Relaxed crystal structures

SrBiMgSbO6 (R3), relaxed in r2SCAN+rVV10:
{"group": "R3", "cell": {"a": 5.619, "c": 13.903}, "sites": [["Bi", "3a", 0, 0, 0.048], ["Sr", "3a", 0, 0, 0.5248], ["Mg", "3a", 0, 0, 0.2734], ["Sb", "3a", 0, 0, 0.7649], ["O", "9b", 0.4336, 0.011, 0.0163], ["O", "9b", 0.9898, 0.5486, 0.5058]]}

Sr4Bi3F17 (R-3), relaxed in r2SCAN+rVV10:
{"group": "R-3", "cell": {"a": 10.831, "c": 19.864}, "sites": [["Sr", "6c", 0, 0, 0.2625], ["Sr", "18f", 0.2206, 0.0342, 0.0846], ["Bi", "18f", 0.0861, 0.6222, 0.0794], ["F", "18f", 0.0352, 0.788, 0.0387], ["F", "18f", 0.422, 0.2799, 0.1189], ["F", "18f", 0.4674, 0.0832, 0.044], ["F", "18f", 0.2006, 0.4981, 0.0356], ["F", "18f", 0.1986, 0.347, 0.1557], ["F", "6c", 0, 0, 0.1383], ["F", "3a", 0, 0, 0], ["F", "3b", 0, 0, 0.5]]}

NaSrBiO3 (P21/c), relaxed in r2SCAN+rVV10:
{"group": "P2_1/c", "cell": {"a": 5.028, "b": 10.67, "c": 7.27, "beta": 92.17}, "sites": [["Na", "4e", 0.2505, 0.4091, 0.1536], ["Sr", "4e", 0.257, 0.7398, 0.0805], ["Bi", "4e", 0.2493, 0.0765, 0.1616], ["O", "4e", 0.669, 0.0907, 0.1591], ["O", "4e", 0.2383, 0.2107, 0.3771], ["O", "4e", 0.2492, 0.9138, 0.3246]]}

SrBi2O2F4 (I4/mmm), relaxed in r2SCAN+rVV10:
{"group": "I4/mmm", "cell": {"a": 3.991, "c": 17.274}, "sites": [["Sr", "2a", 0, 0, 0], ["Bi", "4e", 0, 0, 0.3213], ["O", "4d", 0, 0.5, 0.25], ["F", "8g", 0, 0.5, 0.0846]]}

Sr2Bi2HfTa2O12 (Pc), relaxed in r2SCAN+rVV10:
{"group": "Pc", "cell": {"a": 16.752, "b": 5.598, "c": 5.592, "beta": 99.53}, "sites": [["Hf", "2a", -0.0005, 0.7497, -0.0004], ["Sr", "2a", 0.1265, 0.7539, 0.5674], ["Sr", "2a", 0.8729, 0.7473, 0.4228], ["Ta", "2a", 0.2515, 0.7481, 0.1207], ["Ta", "2a", 0.748, 0.7517, 0.8607], ["Bi", "2a", 0.4253, 0.7185, 0.6226], ["Bi", "2a", 0.575, 0.7819, 0.1952], ["O", "2a", 0.9902, 0.0599, 0.1858], ["O", "2a", 0.0079, 0.5605, 0.3153], ["O", "2a", 0.1254, 0.7876, 0.0641], ["O", "2a", 0.8732, 0.7109, 0.9441], ["O", "2a", 0.2504, -0.0074, 0.3847], ["O", "2a", 0.2288, 0.4962, 0.3649], ["O", "2a", 0.7705, 1.0035, 0.1321], ["O", "2a", 0.7479, 0.5035, 0.1254], ["O", "2a", 0.363, 0.6887, 0.1963], ["O", "2a", 0.6363, 0.8125, 0.8336], ["O", "2a", 0.4987, -0.018, 0.4503], ["O", "2a", 0.501, 0.4817, 0.4512]]}

SrBiTaO4F2 (Pc), relaxed in r2SCAN+rVV10:
{"group": "Pc", "cell": {"a": 8.769, "b": 5.369, "c": 5.424, "beta": 107.33}, "sites": [["Ta", "2a", 0.988, 0.7477, 0.994], ["Bi", "2a", 0.2955, 0.7373, 0.57], ["Sr", "2a", 0.677, 0.7564, 0.3226], ["O", "2a", 0.0523, 0.0451, 0.2475], ["O", "2a", 0.9633, 0.5655, 0.3101], ["O", "2a", 0.2301, 0.6474, 0.1618], ["O", "2a", 0.7699, 0.8107, 0.8869], ["F", "2a", 0.4784, 0.0111, 0.4642], ["F", "2a", 0.5013, 0.5227, 0.522]]}

SrBiTiO3F3 (Pc), relaxed in r2SCAN+rVV10:
{"group": "Pc", "cell": {"a": 8.294, "b": 5.432, "c": 5.483, "beta": 109.8}, "sites": [["Ti", "2a", 0.01, 0.7468, 0.995], ["Bi", "2a", 0.3055, 0.7428, 0.5759], ["Sr", "2a", 0.7153, 0.7447, 0.3476], ["O", "2a", 0.0418, -0.0376, 0.3344], ["O", "2a", 0.9498, 0.4668, 0.2252], ["O", "2a", 0.2403, 0.6598, 0.1615], ["F", "2a", 0.7606, 0.8157, 0.9147], ["F", "2a", 0.4886, 0.0012, 0.4814], ["F", "2a", 0.5232, 0.5176, 0.5277]]}
